Relaxed structures from a DFT study of Sb on Si's site at the Lomer edge dislocation in Si (Fd-3m)

They can include metastable forms and reference structures, such as a clean host or a free molecule. Learned potentials proposed many of the starting structures, and made any amorphous part.

The defect in the dipole's cell (SbSi559, charge +1), relaxed in r2SCAN:
560
Lattice="19.118 -19.3038 -1.9265 19.1181 19.3038 1.9234 0 0 15.3992" pbc="T T T"
Si 19.205 -17.246 0.001
Si 21.221 -15.865 -0.001
Si 17.403 -15.831 0.002
Si 15.893 -11.679 -0.001
Si 19.628 -11.738 -0.001
Si 23.467 -11.735 -0.002
Si 12.126 -11.555 -0.001
Si 25.447 -10.373 -0.001
Si 10.194 -10.291 -0.001
Si 14.049 -10.292 -0.001
Si 17.782 -10.319 -0.001
Si 21.55 -10.346 -0.002
Si 8.274 -6.473 -0.001
Si 12.113 -6.472 -0.001
Si 15.822 -6.311 -0.001
Si 19.523 -6.196 -0.001
Si 23.384 -6.173 0
Si 27.321 -6.064 0.01
Si 31.303 -6.064 0.01
Si 10.193 -5.238 -0.001
Si 6.492 -5.023 -0.001
Si 13.895 -5.023 -0.001
Si 17.572 -4.815 -0.001
Si 21.385 -4.807 0
Si 25.272 -4.742 0.009
Si 33.353 -4.743 0.01
Si 9.003 -1.246 -0.001
Si 11.383 -1.246 -0.001
Si 5.415 -0.766 0
Si 14.97 -0.765 -0.001
Si 1.55 -0.709 0.001
Si 18.837 -0.709 0
Si 22.703 -0.663 0.004
Si 35.921 -0.663 0.003
Si 26.615 -0.496 0.042
Si 32.009 -0.496 0.041
Si 29.312 -4.666 0.133
Si 18.855 -18.591 1.924
Si 17.584 -14.479 1.927
Si 21.396 -14.495 1.923
Si 19.535 -13.104 1.924
Si 23.397 -13.137 1.923
Si 15.827 -12.991 1.924
Si 10.194 -9.011 1.924
Si 14.048 -9.009 1.924
Si 17.78 -8.984 1.924
Si 21.546 -8.957 1.923
Si 25.439 -8.944 1.927
Si 29.312 -8.934 1.925
Si 8.262 -7.747 1.924
Si 12.125 -7.746 1.924
Si 15.891 -7.622 1.924
Si 19.623 -7.562 1.924
Si 23.464 -7.572 1.926
Si 27.367 -7.5 1.938
Si 10.193 -3.993 1.924
Si 6.584 -3.723 1.924
Si 13.803 -3.723 1.924
Si 17.383 -3.46 1.923
Si 21.206 -3.437 1.924
Si 25.147 -3.341 1.929
Si 33.478 -3.341 1.93
Si 8.505 -2.478 1.924
Si 11.881 -2.478 1.924
Si 4.989 -2.099 1.925
Si 15.397 -2.098 1.923
Si 19.19 -2.052 1.924
Si 23.043 -2.018 1.926
Si 35.581 -2.017 1.925
Si 27.039 -1.894 1.93
Si 31.586 -1.894 1.93
Si 7.94 1.894 1.924
Si 12.446 1.894 1.924
Si 3.942 2.021 1.925
Si 16.445 2.022 1.924
Si 20.301 2.058 1.925
Si 24.088 2.117 1.937
Si 34.537 2.118 1.935
Si 27.623 2.484 1.925
Si 31.002 2.484 1.926
Si 10.193 3.109 1.924
Si 6.046 3.342 1.924
Si 14.34 3.341 1.924
Si 18.284 3.439 1.924
Si 22.103 3.472 1.928
Si 25.698 3.727 1.924
Si 32.926 3.727 1.923
Si 29.313 3.998 1.924
Si 8.256 7.479 1.925
Si 12.131 7.479 1.925
Si 16.039 7.568 1.924
Si 19.878 7.565 1.924
Si 23.613 7.625 1.923
Si 27.38 7.749 1.923
Si 10.194 8.92 1.926
Si 14.058 8.93 1.925
Si 17.955 8.957 1.925
Si 21.723 8.986 1.923
Si 25.456 9.011 1.923
Si 23.683 12.993 1.923
Si 16.122 13.13 1.927
Si 19.982 13.107 1.924
Si 18.121 14.497 1.925
Si 21.933 14.487 1.924
Si 29.313 -3.099 1.958
Si 19.202 -17.247 3.848
Si 21.219 -15.866 3.847
Si 17.395 -15.839 3.848
Si 15.892 -11.679 3.849
Si 19.628 -11.737 3.848
Si 23.466 -11.736 3.849
Si 12.126 -11.554 3.849
Si 10.194 -10.29 3.849
Si 14.049 -10.292 3.849
Si 17.782 -10.319 3.849
Si 21.551 -10.346 3.848
Si 8.273 -6.473 3.849
Si 12.113 -6.472 3.849
Si 15.823 -6.31 3.849
Si 19.525 -6.195 3.848
Si 23.39 -6.168 3.849
Si 10.193 -5.238 3.849
Si 6.491 -5.023 3.849
Si 13.896 -5.023 3.849
Si 17.574 -4.816 3.848
Si 21.389 -4.807 3.849
Si 9.003 -1.245 3.849
Si 11.384 -1.246 3.849
Si 5.413 -0.766 3.85
Si 14.973 -0.765 3.848
Si 18.843 -0.709 3.849
Si 35.91 -0.663 3.849
Si 7.547 0.544 3.849
Si 12.839 0.544 3.849
Si 3.607 0.668 3.85
Si 16.779 0.668 3.848
Si 20.65 0.713 3.848
Si 24.52 0.77 3.85
Si 34.105 0.771 3.848
Si 28.121 1.247 3.847
Si 30.503 1.246 3.848
Si 10.193 4.57 3.849
Si 6.17 4.739 3.849
Si 14.217 4.739 3.849
Si 18.109 4.808 3.849
Si 25.608 5.027 3.849
Si 33.016 5.027 3.848
Si 29.313 5.241 3.85
Si 8.232 6.033 3.85
Si 12.155 6.032 3.85
Si 16.108 6.166 3.849
Si 23.679 6.313 3.848
Si 27.391 6.475 3.849
Si 31.233 6.475 3.848
Si 17.96 10.346 3.85
Si 21.726 10.32 3.848
Si 25.457 10.294 3.848
Si 19.881 11.741 3.849
Si 23.614 11.681 3.848
Si 22.122 15.843 3.849
Si 20.315 17.252 3.849
Si 25.445 -10.376 3.851
Si 27.345 -6.036 3.851
Si 31.28 -6.036 3.851
Si 25.281 -4.741 3.851
Si 33.343 -4.742 3.851
Si 29.312 -4.576 3.865
Si 1.545 -0.709 3.85
Si 22.714 -0.664 3.85
Si 26.658 -0.538 3.852
Si 31.967 -0.538 3.852
Si 21.923 4.824 3.852
Si 19.971 6.2 3.85
Si 14.067 10.359 3.854
Si 16.042 11.73 3.853
Si 12.139 11.803 3.864
Si 18.3 15.867 3.85
Si 18.855 -18.591 5.773
Si 17.584 -14.479 5.769
Si 21.395 -14.497 5.772
Si 19.535 -13.104 5.771
Si 23.395 -13.139 5.772
Si 15.827 -12.991 5.773
Si 10.194 -9.011 5.774
Si 14.048 -9.009 5.773
Si 17.78 -8.984 5.773
Si 21.548 -8.955 5.772
Si 25.445 -8.937 5.772
Si 29.312 -8.928 5.772
Si 8.262 -7.747 5.774
Si 12.125 -7.746 5.774
Si 15.892 -7.622 5.773
Si 19.624 -7.562 5.773
Si 23.466 -7.571 5.772
Si 27.373 -7.488 5.772
Si 10.193 -3.993 5.774
Si 6.584 -3.723 5.774
Si 13.803 -3.723 5.774
Si 17.384 -3.46 5.773
Si 21.209 -3.436 5.772
Si 25.156 -3.34 5.772
Si 33.469 -3.34 5.772
Si 29.313 -3.103 5.773
Si 8.505 -2.478 5.774
Si 11.882 -2.478 5.774
Si 4.988 -2.099 5.774
Si 15.398 -2.098 5.773
Si 19.192 -2.053 5.773
Si 23.049 -2.019 5.773
Si 35.575 -2.019 5.772
Si 27.052 -1.894 5.772
Si 31.573 -1.894 5.772
Si 7.94 1.894 5.774
Si 12.447 1.893 5.774
Si 3.94 2.021 5.774
Si 16.447 2.021 5.773
Si 20.304 2.056 5.773
Si 24.1 2.104 5.773
Si 34.525 2.105 5.772
Si 27.622 2.48 5.772
Si 31.003 2.479 5.773
Si 10.193 3.108 5.774
Si 6.045 3.341 5.774
Si 14.341 3.341 5.774
Si 18.287 3.437 5.773
Si 22.112 3.464 5.773
Si 25.7 3.724 5.773
Si 32.925 3.724 5.772
Si 29.313 3.993 5.772
Si 8.256 7.48 5.775
Si 12.131 7.479 5.775
Si 16.039 7.567 5.775
Si 19.878 7.566 5.774
Si 23.613 7.625 5.773
Si 27.381 7.749 5.773
Si 10.194 8.921 5.777
Si 14.06 8.927 5.778
Si 17.955 8.957 5.775
Si 21.724 8.985 5.773
Si 25.457 9.011 5.773
Si 23.682 12.993 5.773
Si 16.116 13.135 5.775
Si 19.98 13.108 5.774
Si 18.117 14.497 5.775
Si 21.931 14.487 5.773
Si 19.205 -17.246 7.696
Si 21.22 -15.866 7.697
Si 17.403 -15.831 7.693
Si 15.893 -11.679 7.698
Si 19.627 -11.739 7.697
Si 23.465 -11.737 7.696
Si 12.125 -11.555 7.698
Si 25.445 -10.376 7.693
Si 10.194 -10.291 7.699
Si 14.049 -10.292 7.698
Si 17.782 -10.319 7.698
Si 21.55 -10.347 7.696
Si 8.273 -6.473 7.699
Si 12.114 -6.472 7.698
Si 15.823 -6.31 7.698
Si 19.525 -6.195 7.697
Si 23.39 -6.168 7.696
Si 27.345 -6.036 7.694
Si 31.28 -6.036 7.694
Si 10.193 -5.238 7.699
Si 6.491 -5.023 7.699
Si 13.896 -5.023 7.698
Si 17.574 -4.816 7.697
Si 21.389 -4.807 7.696
Si 25.281 -4.742 7.693
Si 33.343 -4.742 7.694
Si 29.312 -4.576 7.681
Si 9.003 -1.245 7.698
Si 11.384 -1.246 7.699
Si 5.413 -0.766 7.699
Si 14.973 -0.765 7.698
Si 1.545 -0.709 7.699
Si 18.843 -0.709 7.697
Si 22.714 -0.664 7.695
Si 35.911 -0.663 7.694
Si 26.658 -0.537 7.693
Si 31.967 -0.537 7.692
Si 7.547 0.544 7.699
Si 12.839 0.544 7.698
Si 3.607 0.668 7.699
Si 16.779 0.668 7.698
Si 20.65 0.713 7.697
Si 24.52 0.77 7.696
Si 34.105 0.771 7.695
Si 28.121 1.247 7.697
Si 30.503 1.246 7.698
Si 10.193 4.569 7.699
Si 6.17 4.739 7.698
Si 14.217 4.738 7.699
Si 18.11 4.807 7.698
Si 21.923 4.824 7.694
Si 25.608 5.027 7.696
Si 33.016 5.027 7.696
Si 29.312 5.241 7.695
Si 8.232 6.032 7.699
Si 12.155 6.031 7.699
Si 16.109 6.164 7.699
Si 19.971 6.199 7.697
Si 23.679 6.313 7.697
Si 27.391 6.474 7.697
Si 31.233 6.475 7.696
Si 17.958 10.347 7.699
Si 21.725 10.32 7.698
Si 25.457 10.294 7.698
Si 14.061 10.367 7.699
Si 16.04 11.732 7.699
Si 19.881 11.741 7.698
Si 23.614 11.681 7.698
Si 12.133 11.816 7.699
Si 22.121 15.843 7.698
Si 18.296 15.868 7.699
Si 20.313 17.251 7.698
Si 18.862 -18.589 9.622
Si 17.583 -14.479 9.621
Si 21.396 -14.496 9.622
Si 19.535 -13.104 9.622
Si 23.397 -13.137 9.622
Si 15.828 -12.99 9.623
Si 10.194 -9.011 9.623
Si 14.048 -9.009 9.623
Si 17.78 -8.984 9.623
Si 21.546 -8.957 9.621
Si 25.439 -8.944 9.617
Si 29.312 -8.934 9.62
Si 8.262 -7.747 9.624
Si 12.125 -7.746 9.623
Si 15.891 -7.623 9.623
Si 19.623 -7.562 9.621
Si 23.464 -7.573 9.618
Si 27.367 -7.501 9.607
Si 10.193 -3.993 9.624
Si 6.584 -3.723 9.624
Si 13.803 -3.723 9.623
Si 17.383 -3.46 9.622
Si 21.206 -3.437 9.621
Si 25.147 -3.341 9.615
Si 33.478 -3.341 9.615
Si 29.313 -3.098 9.587
Si 8.505 -2.478 9.623
Si 11.881 -2.478 9.624
Si 4.989 -2.099 9.624
Si 15.397 -2.098 9.623
Si 19.19 -2.052 9.622
Si 23.042 -2.018 9.619
Si 35.581 -2.017 9.619
Si 27.039 -1.894 9.615
Si 31.586 -1.894 9.615
Si 7.94 1.894 9.623
Si 12.446 1.894 9.623
Si 3.942 2.021 9.623
Si 16.446 2.021 9.622
Si 20.301 2.057 9.62
Si 24.088 2.117 9.609
Si 34.537 2.118 9.608
Si 27.623 2.484 9.619
Si 31.002 2.484 9.62
Si 10.193 3.108 9.623
Si 6.046 3.342 9.623
Si 14.34 3.341 9.623
Si 18.285 3.438 9.623
Si 22.104 3.472 9.619
Si 25.699 3.727 9.622
Si 32.926 3.727 9.621
Si 29.313 3.998 9.621
Si 8.256 7.479 9.623
Si 12.131 7.479 9.623
Si 16.04 7.566 9.622
Si 19.879 7.564 9.622
Si 23.613 7.625 9.622
Si 27.381 7.748 9.622
Si 10.194 8.921 9.621
Si 14.06 8.927 9.62
Si 17.955 8.956 9.623
Si 21.723 8.985 9.622
Si 25.457 9.011 9.622
Si 23.682 12.993 9.622
Si 16.116 13.135 9.622
Si 19.98 13.108 9.623
Si 18.117 14.497 9.622
Si 21.931 14.487 9.623
Si 29.312 -4.666 11.412
Si 19.204 -17.246 11.548
Si 21.22 -15.865 11.547
Si 17.401 -15.832 11.548
Si 15.893 -11.679 11.548
Si 19.628 -11.738 11.547
Si 23.467 -11.735 11.547
Si 12.126 -11.555 11.548
Si 25.447 -10.374 11.546
Si 10.194 -10.291 11.548
Si 14.049 -10.292 11.548
Si 17.783 -10.318 11.548
Si 21.55 -10.346 11.547
Si 8.274 -6.473 11.549
Si 12.113 -6.473 11.548
Si 15.822 -6.311 11.548
Si 19.523 -6.196 11.547
Si 23.384 -6.173 11.544
Si 27.321 -6.064 11.534
Si 31.303 -6.064 11.534
Si 10.193 -5.238 11.548
Si 6.492 -5.023 11.548
Si 13.895 -5.023 11.548
Si 17.572 -4.815 11.547
Si 21.385 -4.807 11.545
Si 25.271 -4.742 11.535
Si 33.353 -4.743 11.535
Si 9.003 -1.246 11.548
Si 11.383 -1.246 11.549
Si 5.415 -0.766 11.549
Si 14.971 -0.765 11.547
Si 1.55 -0.709 11.548
Si 18.838 -0.709 11.546
Si 22.703 -0.663 11.541
Si 35.921 -0.663 11.54
Si 26.616 -0.496 11.503
Si 32.009 -0.496 11.503
Si 7.548 0.544 11.548
Si 12.838 0.544 11.548
Si 3.61 0.669 11.549
Si 16.776 0.669 11.547
Si 20.643 0.715 11.546
Si 24.489 0.794 11.535
Si 34.135 0.795 11.534
Si 28.119 1.254 11.547
Si 30.505 1.253 11.548
Si 10.193 4.57 11.548
Si 6.17 4.739 11.548
Si 14.217 4.739 11.548
Si 18.109 4.808 11.548
Si 21.923 4.823 11.546
Si 25.607 5.028 11.546
Si 33.017 5.028 11.546
Si 29.313 5.242 11.547
Si 8.232 6.032 11.548
Si 12.155 6.032 11.548
Si 16.108 6.166 11.548
Si 19.971 6.199 11.548
Si 23.678 6.314 11.547
Si 27.391 6.475 11.547
Si 31.233 6.475 11.546
Si 17.96 10.345 11.547
Si 21.726 10.32 11.547
Si 25.457 10.294 11.547
Si 14.067 10.359 11.544
Si 16.042 11.73 11.545
Si 19.882 11.741 11.547
Si 23.614 11.681 11.547
Si 12.139 11.803 11.533
Si 22.122 15.843 11.547
Si 18.3 15.867 11.547
Si 20.315 17.252 11.547
Si 18.862 -18.588 13.474
Si 17.583 -14.479 13.474
Si 21.396 -14.496 13.473
Si 19.535 -13.104 13.473
Si 23.397 -13.137 13.472
Si 15.828 -12.99 13.473
Si 10.194 -9.011 13.473
Si 14.048 -9.009 13.473
Si 17.78 -8.984 13.473
Si 21.547 -8.956 13.472
Si 25.442 -8.94 13.472
Si 29.312 -8.937 13.472
Si 8.262 -7.747 13.474
Si 12.125 -7.747 13.473
Si 15.891 -7.622 13.473
Si 19.624 -7.562 13.472
Si 23.465 -7.571 13.472
Si 27.375 -7.496 13.472
Si 10.193 -3.994 13.473
Si 6.586 -3.724 13.474
Si 13.8 -3.724 13.473
Si 17.376 -3.461 13.472
Si 21.186 -3.441 13.472
Si 25.085 -3.367 13.471
Si 33.539 -3.368 13.472
Sb 29.313 -3.027 13.472
Si 8.506 -2.478 13.473
Si 11.88 -2.478 13.474
Si 4.993 -2.098 13.474
Si 15.393 -2.097 13.473
Si 19.179 -2.051 13.473
Si 23.011 -2.011 13.472
Si 35.612 -2.011 13.472
Si 26.827 -1.782 13.472
Si 31.796 -1.783 13.472
Si 7.94 1.894 13.473
Si 12.446 1.894 13.473
Si 3.941 2.021 13.474
Si 16.446 2.022 13.473
Si 20.301 2.057 13.473
Si 24.092 2.115 13.473
Si 34.533 2.116 13.471
Si 27.621 2.485 13.471
Si 31.004 2.484 13.473
Si 10.193 3.109 13.473
Si 6.046 3.342 13.473
Si 14.34 3.342 13.474
Si 18.285 3.439 13.473
Si 22.105 3.471 13.473
Si 25.698 3.729 13.472
Si 32.926 3.729 13.472
Si 29.313 3.997 13.472
Si 8.256 7.479 13.473
Si 12.131 7.479 13.473
Si 16.039 7.568 13.473
Si 19.878 7.565 13.473
Si 23.612 7.625 13.472
Si 27.38 7.749 13.472
Si 10.194 8.92 13.471
Si 14.058 8.93 13.472
Si 17.955 8.956 13.473
Si 21.723 8.986 13.472
Si 25.456 9.011 13.472
Si 23.683 12.992 13.472
Si 16.122 13.13 13.471
Si 19.982 13.107 13.472
Si 18.121 14.497 13.471
Si 21.933 14.487 13.472
Si 7.548 0.545 15.399
Si 12.838 0.545 15.398
Si 3.61 0.669 15.4
Si 16.776 0.669 15.398
Si 20.643 0.715 15.399
Si 24.489 0.794 15.41
Si 34.135 0.795 15.408
Si 28.119 1.253 15.396
Si 30.505 1.253 15.397
Si 10.193 4.57 15.399
Si 6.17 4.739 15.398
Si 14.217 4.739 15.399
Si 18.109 4.808 15.398
Si 21.923 4.823 15.399
Si 25.607 5.028 15.398
Si 33.017 5.028 15.398
Si 29.312 5.242 15.398
Si 8.232 6.033 15.398
Si 12.155 6.032 15.398
Si 16.108 6.166 15.399
Si 19.971 6.199 15.398
Si 23.678 6.314 15.397
Si 27.391 6.475 15.397
Si 31.234 6.475 15.397
Si 17.959 10.346 15.399
Si 21.725 10.32 15.398
Si 25.457 10.294 15.398
Si 14.064 10.364 15.398
Si 16.041 11.732 15.399
Si 19.881 11.741 15.398
Si 23.614 11.681 15.397
Si 12.131 11.808 15.399
Si 22.129 15.842 15.398
Si 18.319 15.863 15.398
Si 20.325 17.253 15.398
